Relaxed structures: Fm-3m Li2O(111) on C2/m AlNbO4(001)

8 cells of Li2O(111) on 3 of AlNbO4(001), with [10-1] along [1-10]; the film is strained by −1.6% and −4.0% in the plane and +1.5% along its normal. The learned potential PET-MAD placed the film on the substrate, for up to three pairs of terminations. DFT then relaxed up to 6 Å on each side of the interface, with the rest of the substrate held and the rest of the film rigid, and the same atoms of each slab alone.

The interface (18 Al, 112 Li, 18 Nb and 128 O atoms), relaxed in r2SCAN+rVV10:
276
Lattice="1.8774 6.0536 0 -9.3872 6.0536 0 0 0 50.4" pbc="T T F"
O -1.879 2.042 7.141
O -7.511 8.096 7.141
O -3.756 8.096 7.141
O -3.755 4.274 7.274
O 0 4.274 7.274
O -5.632 10.327 7.274
O -5.632 5.829 7.397
O -1.877 5.829 7.397
O -7.51 11.882 7.397
Al -5.632 3.841 7.522
Al -1.877 3.841 7.522
Al -7.509 9.894 7.522
Nb -7.51 6.357 7.788
Nb -3.755 6.357 7.788
Nb -0.001 6.357 7.788
O -5.633 3.739 9.311
O -1.879 3.739 9.311
O -7.511 9.792 9.311
O -7.511 6.489 9.577
O -3.756 6.489 9.577
O -0.001 6.489 9.577
Nb -5.635 3.883 11.094
Nb -1.88 3.883 11.094
Nb -7.513 9.937 11.094
O -3.756 4.408 11.293
O -0.002 4.408 11.293
O -5.634 10.462 11.293
Al -7.51 6.345 11.427
Al -3.755 6.345 11.427
Al 0 6.345 11.427
O -1.879 2.115 11.682
O -5.632 6.001 11.65
O -1.877 6.001 11.65
O -7.511 8.168 11.682
O -3.756 8.168 11.682
O -7.509 12.054 11.65
O -5.632 4.049 13.377
O -1.877 4.049 13.377
O -7.51 6.227 13.408
O -3.755 6.227 13.408
O 0 6.227 13.408
O -7.51 10.103 13.377
Al -5.632 5.876 13.618
Al -1.877 5.876 13.618
Al -7.51 11.929 13.618
O 0 1.758 13.787
O -5.632 7.811 13.787
O -1.877 7.811 13.787
Nb -1.877 2.283 13.993
Nb -7.51 8.337 13.993
Nb -3.755 8.337 13.993
O -5.632 5.721 15.445
O -1.877 5.721 15.445
O -7.51 11.775 15.445
O -1.877 2.424 15.78
O -7.51 8.478 15.78
O -3.755 8.478 15.78
Nb -5.632 5.863 17.232
Nb -1.877 5.863 17.232
Nb -7.51 11.916 17.232
O -7.51 6.388 17.439
O -3.755 6.388 17.439
O 0 6.388 17.439
Al -1.877 2.27 17.607
Al -7.51 8.323 17.607
Al -3.755 8.323 17.607
O 0 1.919 17.817
O -5.632 4.097 17.849
O -1.877 4.097 17.849
O -5.632 7.973 17.817
O -1.877 7.973 17.817
O -7.51 10.15 17.849
O -1.88 6.049 19.523
O -1.886 2.152 19.552
O -5.629 6.028 19.572
O -7.503 8.204 19.573
O -3.75 8.217 19.587
O -7.519 12.067 19.555
Al -0.002 1.791 19.746
Al -5.625 7.866 19.767
Al -1.877 7.876 19.79
O -0.012 3.725 19.882
O -3.75 3.755 19.944
O -5.63 9.813 19.991
Nb -1.869 4.269 20.081
Nb -5.631 4.272 20.233
Nb -7.527 10.299 20.202
O -0.022 1.635 21.557
O -5.592 7.729 21.595
O -1.821 7.776 21.647
O -1.813 4.48 21.867
O -5.583 4.358 22.025
O -7.662 10.31 21.979
Nb 0.024 1.66 23.331
Nb -5.566 7.892 23.36
Nb -1.787 7.936 23.433
Al -1.748 4.515 23.613
O -5.746 9.898 23.732
O -7.488 8.187 23.842
O -1.772 1.691 23.9
O -0.117 3.788 23.943
O -5.456 6.129 23.925
O -3.701 8.494 23.883
Al -5.919 4.368 23.961
O -9.194 5.981 23.956
Al -7.586 10.191 23.952
O -3.272 3.707 24.072
O -2 6.187 24.128
Li -8.029 5.531 25.437
Li -4.74 5.93 25.735
O -6.091 4.471 25.829
Li -7.257 8.07 25.828
Li -3.839 8.577 25.826
O -7.467 10.041 25.849
Li -1.096 1.23 25.896
Li -0.023 4.245 25.894
Li -2.921 3.517 26.019
Li -1.946 6.432 26.057
O -5.4 7.67 26.507
Li -5.728 9.531 26.498
O -8.39 6.841 26.695
O -2.315 8.254 26.735
O -1.22 2.987 26.775
O -3.303 5.29 26.814
O -0.249 5.973 26.78
Li 1.537 5.516 27.101
Li -4.64 4.044 27.206
Li -6.629 6.36 27.205
Li -2.526 1.719 27.432
Li 0.392 2.394 27.365
Li -1.585 4.749 27.439
Li -3.649 7.032 27.414
Li -8.435 6.744 28.632
Li -5.422 7.718 28.557
Li -1.215 3.007 28.731
Li -3.32 5.255 28.71
Li -0.204 5.997 28.683
Li -2.359 8.333 28.691
Li -7.477 9.809 28.799
Li -6.379 4.486 28.858
O 0.565 2.499 29.333
O -6.714 6.28 29.281
O -2.51 1.738 29.404
O -4.666 4.02 29.362
O -1.582 4.76 29.418
O 1.507 5.5 29.355
O -3.705 7.07 29.364
O -5.804 9.345 29.411
Li -0.777 1.226 30.022
Li 0.139 4.265 30.044
Li -5.01 5.84 29.996
Li -1.961 6.539 30.027
Li -7.112 8.017 30.027
Li -2.915 3.509 30.058
Li -4.074 8.778 30.069
Li -6.198 11.108 30.066
Li -2.523 1.741 31.373
Li 0.528 2.498 31.373
Li -4.635 4.011 31.373
Li -1.584 4.768 31.373
Li 1.467 5.525 31.373
Li -6.747 6.282 31.373
Li -3.696 7.038 31.373
Li -5.808 9.308 31.373
O -0.799 1.238 32.047
O -2.912 3.508 32.047
O 0.139 4.265 32.047
O -5.024 5.778 32.047
O -1.973 6.535 32.047
O -7.136 8.049 32.047
O -4.085 8.805 32.047
O -6.197 11.075 32.047
Li -1.187 3.005 32.717
Li -6.35 4.518 32.717
Li -3.299 5.275 32.717
Li -0.248 6.032 32.717
Li -8.462 6.788 32.717
Li -5.411 7.545 32.717
Li -2.36 8.302 32.717
Li -7.523 9.815 32.717
Li -0.802 1.237 34.048
Li -2.914 3.507 34.048
Li 0.137 4.264 34.048
Li -5.026 5.777 34.048
Li -1.975 6.534 34.048
Li -7.138 8.047 34.048
Li -4.087 8.804 34.048
Li -6.199 11.074 34.048
O -1.191 3.004 34.721
O -6.354 4.517 34.721
O -3.303 5.274 34.721
O -0.252 6.031 34.721
O -8.466 6.787 34.721
O -5.415 7.544 34.721
O -2.364 8.301 34.721
O -7.527 9.814 34.721
Li -2.517 1.744 35.392
Li 0.534 2.501 35.392
Li -4.629 4.014 35.392
Li -1.578 4.771 35.392
Li 1.473 5.527 35.392
Li -6.741 6.284 35.392
Li -3.69 7.041 35.392
Li -5.802 9.311 35.392
Li -1.193 3.003 36.722
Li -6.356 4.516 36.722
Li -3.305 5.273 36.722
Li -0.254 6.029 36.722
Li -8.468 6.786 36.722
Li -5.417 7.543 36.722
Li -2.366 8.299 36.722
Li -7.529 9.813 36.722
O -2.52 1.743 37.395
O 0.53 2.499 37.395
O -4.633 4.013 37.395
O -1.582 4.769 37.395
O 1.469 5.526 37.395
O -6.745 6.283 37.395
O -3.694 7.04 37.395
O -5.806 9.31 37.395
Li -0.796 1.239 38.066
Li -2.908 3.509 38.066
Li 0.143 4.266 38.066
Li -5.02 5.78 38.066
Li -1.969 6.536 38.066
Li -7.132 8.05 38.066
Li -4.081 8.806 38.066
Li -6.193 11.076 38.066
Li -2.527 1.741 39.378
Li 0.523 2.498 39.378
Li -4.639 4.011 39.378
Li -1.589 4.768 39.378
Li 1.462 5.524 39.378
Li -6.752 6.281 39.378
Li -3.701 7.038 39.378
Li -5.813 9.308 39.378
O -0.807 1.237 40.035
O -2.919 3.507 40.035
O 0.132 4.264 40.035
O -5.031 5.777 40.035
O -1.981 6.534 40.035
O -7.144 8.047 40.035
O -4.093 8.804 40.035
O -6.205 11.074 40.035
Li -1.193 3.004 40.708
Li -6.356 4.517 40.708
Li -3.305 5.274 40.708
Li -0.255 6.031 40.708
Li -8.468 6.787 40.708
Li -5.418 7.544 40.708
Li -2.367 8.301 40.708
Li -7.53 9.814 40.708
Li -0.815 1.233 42.029
Li -2.927 3.503 42.029
Li 0.123 4.26 42.029
Li -5.039 5.773 42.029
Li -1.989 6.53 42.029
Li -7.152 8.043 42.029
Li -4.101 8.8 42.029
Li -6.213 11.07 42.029
O -1.204 3 42.701
O -6.367 4.513 42.701
O -3.316 5.269 42.701
O -0.265 6.026 42.701
O -8.479 6.783 42.701
O -5.428 7.54 42.701
O -2.378 8.296 42.701
O -7.541 9.81 42.701
Li -2.536 1.738 43.35
Li 0.515 2.495 43.35
Li -4.648 4.008 43.35
Li -1.597 4.765 43.35
Li 1.454 5.522 43.35
Li -6.76 6.278 43.35
Li -3.709 7.035 43.35
Li -5.821 9.305 43.35

The strained slab of Fm-3m Li2O(111) alone (112 Li and 56 O atoms), relaxed in r2SCAN+rVV10:
168
Lattice="1.8774 6.0536 0 -9.3872 6.0536 0 0 0 30.72" pbc="T T F"
Li -0.772 1.238 6.7
Li -2.885 3.508 6.7
Li 0.167 4.265 6.699
Li -4.996 5.779 6.7
Li -1.946 6.535 6.7
Li -7.109 8.048 6.701
Li -4.058 8.805 6.701
Li -6.17 11.076 6.7
O -1.166 3.002 7.348
O -6.329 4.516 7.349
O -3.278 5.272 7.349
O -0.227 6.029 7.349
O -8.441 6.786 7.349
O -5.39 7.542 7.349
O -2.339 8.299 7.349
O -7.502 9.813 7.349
Li -2.494 1.741 8.024
Li 0.556 2.499 8.024
Li -4.606 4.012 8.025
Li -1.555 4.768 8.024
Li 1.495 5.525 8.025
Li -6.718 6.281 8.025
Li -3.668 7.037 8.026
Li -5.78 9.309 8.024
Li -1.176 2.999 9.353
Li -6.338 4.512 9.353
Li -3.287 5.268 9.353
Li -0.237 6.026 9.353
Li -8.451 6.783 9.352
Li -5.4 7.539 9.353
Li -2.349 8.296 9.352
Li -7.512 9.809 9.353
O -2.504 1.738 10.023
O 0.547 2.495 10.023
O -4.616 4.008 10.023
O -1.565 4.765 10.023
O 1.486 5.522 10.023
O -6.728 6.278 10.023
O -3.677 7.035 10.023
O -5.789 9.305 10.023
Li -0.781 1.234 10.695
Li -2.893 3.504 10.695
Li 0.158 4.261 10.695
Li -5.005 5.775 10.695
Li -1.954 6.531 10.695
Li -7.117 8.044 10.695
Li -4.066 8.801 10.695
Li -6.179 11.072 10.695
Li -2.513 1.735 12.014
Li 0.538 2.492 12.014
Li -4.625 4.005 12.014
Li -1.574 4.762 12.014
Li 1.477 5.519 12.014
Li -6.737 6.275 12.014
Li -3.686 7.032 12.014
Li -5.798 9.302 12.014
O -0.79 1.232 12.687
O -2.902 3.502 12.687
O 0.149 4.259 12.687
O -5.014 5.772 12.687
O -1.963 6.529 12.687
O -7.126 8.042 12.687
O -4.075 8.799 12.687
O -6.187 11.069 12.687
Li -1.177 2.999 13.358
Li -6.34 4.512 13.358
Li -3.289 5.269 13.358
Li -0.238 6.025 13.358
Li -8.452 6.782 13.358
Li -5.401 7.539 13.358
Li -2.35 8.295 13.358
Li -7.513 9.809 13.358
Li -0.792 1.231 14.688
Li -2.904 3.501 14.688
Li 0.147 4.257 14.688
Li -5.016 5.771 14.688
Li -1.965 6.527 14.688
Li -7.128 8.041 14.688
Li -4.077 8.797 14.688
Li -6.189 11.068 14.688
O -1.181 2.998 15.362
O -6.344 4.511 15.362
O -3.293 5.268 15.362
O -0.242 6.024 15.362
O -8.456 6.781 15.362
O -5.405 7.538 15.362
O -2.354 8.294 15.362
O -7.517 9.808 15.362
Li -2.507 1.737 16.032
Li 0.544 2.494 16.032
Li -4.619 4.008 16.032
Li -1.568 4.764 16.032
Li 1.483 5.521 16.032
Li -6.731 6.278 16.032
Li -3.68 7.034 16.032
Li -5.792 9.304 16.032
Li -1.183 2.996 17.363
Li -6.346 4.51 17.363
Li -3.295 5.266 17.363
Li -0.244 6.023 17.363
Li -8.458 6.78 17.363
Li -5.407 7.536 17.363
Li -2.356 8.293 17.363
Li -7.519 9.806 17.363
O -2.51 1.736 18.036
O 0.54 2.493 18.036
O -4.623 4.006 18.036
O -1.572 4.763 18.036
O 1.479 5.52 18.036
O -6.735 6.277 18.036
O -3.684 7.033 18.036
O -5.796 9.303 18.036
Li -0.786 1.233 18.707
Li -2.898 3.503 18.707
Li 0.153 4.26 18.707
Li -5.01 5.773 18.707
Li -1.959 6.53 18.707
Li -7.122 8.043 18.707
Li -4.071 8.8 18.707
Li -6.184 11.07 18.707
Li -2.518 1.735 20.018
Li 0.533 2.491 20.018
Li -4.63 4.005 20.018
Li -1.579 4.761 20.018
Li 1.472 5.518 20.018
Li -6.742 6.275 20.018
Li -3.691 7.031 20.018
Li -5.803 9.302 20.018
O -0.797 1.231 20.676
O -2.909 3.501 20.676
O 0.142 4.257 20.676
O -5.021 5.771 20.676
O -1.971 6.528 20.676
O -7.134 8.041 20.676
O -4.083 8.798 20.676
O -6.195 11.068 20.676
Li -1.183 2.998 21.348
Li -6.346 4.511 21.348
Li -3.296 5.268 21.348
Li -0.245 6.024 21.348
Li -8.459 6.781 21.348
Li -5.408 7.538 21.348
Li -2.357 8.294 21.348
Li -7.52 9.808 21.348
Li -0.805 1.227 22.67
Li -2.917 3.497 22.67
Li 0.133 4.253 22.67
Li -5.03 5.767 22.67
Li -1.979 6.524 22.67
Li -7.142 8.037 22.67
Li -4.091 8.794 22.67
Li -6.203 11.064 22.67
O -1.194 2.993 23.341
O -6.357 4.506 23.341
O -3.307 5.263 23.341
O -0.256 6.02 23.341
O -8.469 6.777 23.341
O -5.419 7.533 23.341
O -2.368 8.29 23.341
O -7.531 9.803 23.341
Li -2.526 1.732 23.991
Li 0.525 2.488 23.991
Li -4.638 4.002 23.991
Li -1.587 4.758 23.991
Li 1.464 5.515 23.991
Li -6.75 6.272 23.991
Li -3.699 7.029 23.991
Li -5.811 9.299 23.991
